Relaxed surfaces of Y5Ag2Sb (I4/mcm)

Miller indices refer to the conventional cell with roughly a = 7.8 Å, c = 13.9 Å. A slab's termination, or an adsorbate's site, needn't be the most stable one. Unless it was free, the lattice is the bulk crystal's, which may come from another functional.

A (001) slab (8 Ag, 4 Sb and 20 Y atoms), relaxed in r2SCAN+rVV10 with the first 16 atoms held:
32
Lattice="8.0579 0 0 0 8.0579 0 0 0 27.0272" pbc="T T F"
Y 0 0 10.919
Ag 2.952 1.077 10.919
Ag 6.981 2.952 10.919
Y 4.029 4.029 10.919
Ag 1.077 5.106 10.919
Ag 5.106 6.981 10.919
Y 5.282 1.253 12.839
Y 1.253 2.776 12.839
Y 6.805 5.282 12.839
Y 2.776 6.805 12.839
Sb 0 0 14.188
Sb 4.029 4.029 14.188
Y 2.776 1.253 15.538
Y 6.805 2.776 15.538
Y 1.253 5.282 15.538
Y 5.282 6.805 15.538
Sb 0 0 7.845
Sb 4.029 4.029 7.845
Y 5.435 1.406 8.944
Y 1.406 2.623 8.944
Y 6.652 5.435 8.944
Y 2.623 6.652 8.944
Y 0 0 17.384
Y 4.029 4.029 17.384
Ag 5.077 1.048 17.521
Ag 1.048 2.981 17.521
Ag 7.01 5.077 17.521
Ag 2.981 7.01 17.521
Y 2.67 1.359 19.289
Y 6.699 2.67 19.289
Y 1.359 5.387 19.289
Y 5.387 6.699 19.289

A (001) slab (8 Ag, 4 Sb and 20 Y atoms), relaxed in r2SCAN+rVV10:
32
Lattice="8.0579 0 0 0 8.0579 0 0 0 28.3768" pbc="T T F"
Sb 0 0 7.852
Y 2.577 1.312 9.017
Y 6.746 2.577 9.017
Y 1.312 5.481 9.017
Y 5.481 6.746 9.017
Ag 5.046 1.063 10.853
Ag 1.063 3.012 10.853
Y 4.029 4.029 10.927
Ag 6.995 5.046 10.853
Ag 3.012 6.995 10.853
Y 0 0 11.031
Y 2.764 1.267 12.816
Y 6.791 2.764 12.816
Y 1.267 5.294 12.816
Y 5.294 6.791 12.816
Sb 0 0 14.214
Sb 4.029 4.029 14.163
Y 5.295 1.265 15.561
Y 1.265 2.762 15.561
Y 6.792 5.295 15.561
Y 2.762 6.792 15.561
Y 4.029 4.029 17.346
Y 0 0 17.45
Ag 2.966 1.017 17.524
Ag 7.041 2.966 17.524
Ag 1.017 5.092 17.524
Ag 5.092 7.041 17.524
Y 5.341 1.452 19.36
Y 1.452 2.717 19.36
Y 6.606 5.341 19.36
Y 2.717 6.606 19.36
Sb 4.029 4.029 20.525

A (102) slab (20 Ag, 10 Sb and 50 Y atoms), relaxed in r2SCAN+rVV10:
80
Lattice="8.0579 0 0 0 20.7539 0 0 0 26.8566" pbc="T T F"
Ag 2.76 4.659 7.729
Ag 5.298 15.036 7.729
Y 2.72 1.591 7.847
Y 5.338 11.968 7.847
Y 1.29 7.355 8.193
Y 6.768 17.732 8.193
Y 7.883 4.137 8.423
Sb 3.963 9.213 8.423
Y 0.175 14.514 8.423
Sb 4.095 19.59 8.423
Y 6.642 0.669 8.705
Y 1.416 11.045 8.705
Ag 5.004 3.256 8.951
Y 5.124 6.308 8.982
Ag 3.053 13.633 8.951
Y 2.934 16.685 8.982
Ag 0.979 1.807 10.143
Y 6.792 9.127 10.15
Ag 7.079 12.184 10.143
Y 1.265 19.504 10.15
Y 2.687 4.369 10.602
Y 5.371 14.746 10.602
Sb 8.005 6.164 10.884
Sb 0.053 16.541 10.884
Y 3.97 0.98 10.952
Y 4.088 11.357 10.952
Y 2.737 7.986 11.159
Y 5.32 18.362 11.159
Ag 6.944 0.149 11.583
Y 6.718 3.157 11.565
Ag 1.114 10.526 11.583
Y 1.34 13.534 11.565
Y 5.271 6.073 12.688
Y 2.787 16.45 12.688
Ag 5.116 9.078 12.751
Ag 2.942 19.455 12.751
Y 1.188 1.223 13.136
Y 6.87 11.6 13.136
Sb 3.947 3.051 13.428
Y 0 8.24 13.428
Sb 4.111 13.428 13.428
Y 0 18.617 13.428
Y 1.188 4.879 13.721
Y 6.87 15.256 13.721
Ag 2.942 7.402 14.106
Ag 5.116 17.779 14.106
Y 5.271 0.03 14.168
Y 2.787 10.406 14.168
Y 6.718 2.946 15.292
Ag 6.944 5.953 15.273
Y 1.34 13.323 15.292
Ag 1.114 16.33 15.273
Y 5.32 8.494 15.697
Y 2.737 18.871 15.697
Y 3.97 5.122 15.905
Y 4.088 15.499 15.905
Sb 0.053 10.315 15.973
Sb 8.005 20.692 15.973
Y 2.687 1.733 16.255
Y 5.371 12.11 16.255
Ag 0.979 4.295 16.714
Y 1.265 7.352 16.707
Ag 7.079 14.672 16.714
Y 6.792 17.729 16.707
Ag 5.004 2.846 17.906
Y 2.934 10.172 17.874
Ag 3.053 13.223 17.906
Y 5.124 20.548 17.874
Y 6.642 5.434 18.152
Y 1.416 15.811 18.152
Y 7.883 1.966 18.434
Sb 4.095 7.267 18.433
Y 0.175 12.343 18.434
Sb 3.963 17.644 18.433
Y 6.768 9.124 18.664
Y 1.29 19.501 18.664
Y 2.72 4.511 19.009
Y 5.338 14.888 19.009
Ag 2.76 1.444 19.128
Ag 5.298 11.82 19.128

A (114) slab (16 Ag, 8 Sb and 40 Y atoms), relaxed in r2SCAN+rVV10 with the first 26 atoms held:
64
Lattice="11.3956 0 0 5.6978 13.1381 0 0 0 26.3537" pbc="T T F"
Ag 14.245 9.346 11.244
Y 2.849 0.021 11.269
Y 6.775 4.77 11.656
Y 10.319 4.77 11.656
Sb 5.698 1.627 11.903
Sb 11.396 1.627 11.903
Y 5.698 8.196 11.903
Y 11.396 8.196 11.903
Y 12.472 11.622 12.151
Y 16.017 11.622 12.151
Y 2.849 3.233 12.538
Ag 8.547 7.046 12.563
Y 8.547 10.085 13.032
Ag 4.372 5.725 13.321
Ag 12.721 5.725 13.321
Y 8.547 1.365 13.61
Ag 8.547 4.404 14.079
Y 14.245 8.217 14.104
Y 6.775 12.966 14.492
Y 10.319 12.966 14.492
Y 5.698 3.254 14.739
Y 11.396 3.254 14.739
Sb 5.698 9.823 14.739
Sb 11.396 9.823 14.739
Y 6.775 6.68 14.986
Y 10.319 6.68 14.986
Ag 7.145 2.268 7.658
Ag 9.949 2.268 7.658
Y 8.547 11.389 8.063
Ag 2.849 1.183 8.536
Y 8.547 4.856 8.587
Y 4.807 9.539 8.934
Y 12.286 9.539 8.934
Y 5.778 0.01 9.12
Y 11.316 0.01 9.12
Sb 5.806 6.494 9.088
Sb 11.288 6.494 9.088
Y 4.767 3.415 9.287
Y 12.326 3.415 9.287
Ag 14.245 11.875 9.643
Y 8.547 8.108 9.798
Y 8.547 1.881 10.234
Ag 7.031 10.669 10.443
Ag 10.063 10.669 10.443
Y 2.849 6.355 10.609
Y 14.245 11.371 15.408
Ag 2.849 2.14 15.511
Y 2.849 5.112 16.02
Ag 7.024 0.74 16.187
Ag 10.07 0.74 16.187
Y 8.547 9.591 16.269
Y 8.547 3.349 16.867
Ag 8.547 12.713 17.014
Y 4.739 8.04 17.299
Y 12.354 8.04 17.299
Sb 5.832 4.984 17.563
Sb 11.261 4.984 17.563
Y 5.871 11.364 17.619
Y 11.223 11.364 17.619
Y 0.848 1.899 17.728
Y 4.85 1.899 17.728
Y 8.547 6.749 18
Ag 14.245 10.23 18.136
Y 14.245 13.126 18.548
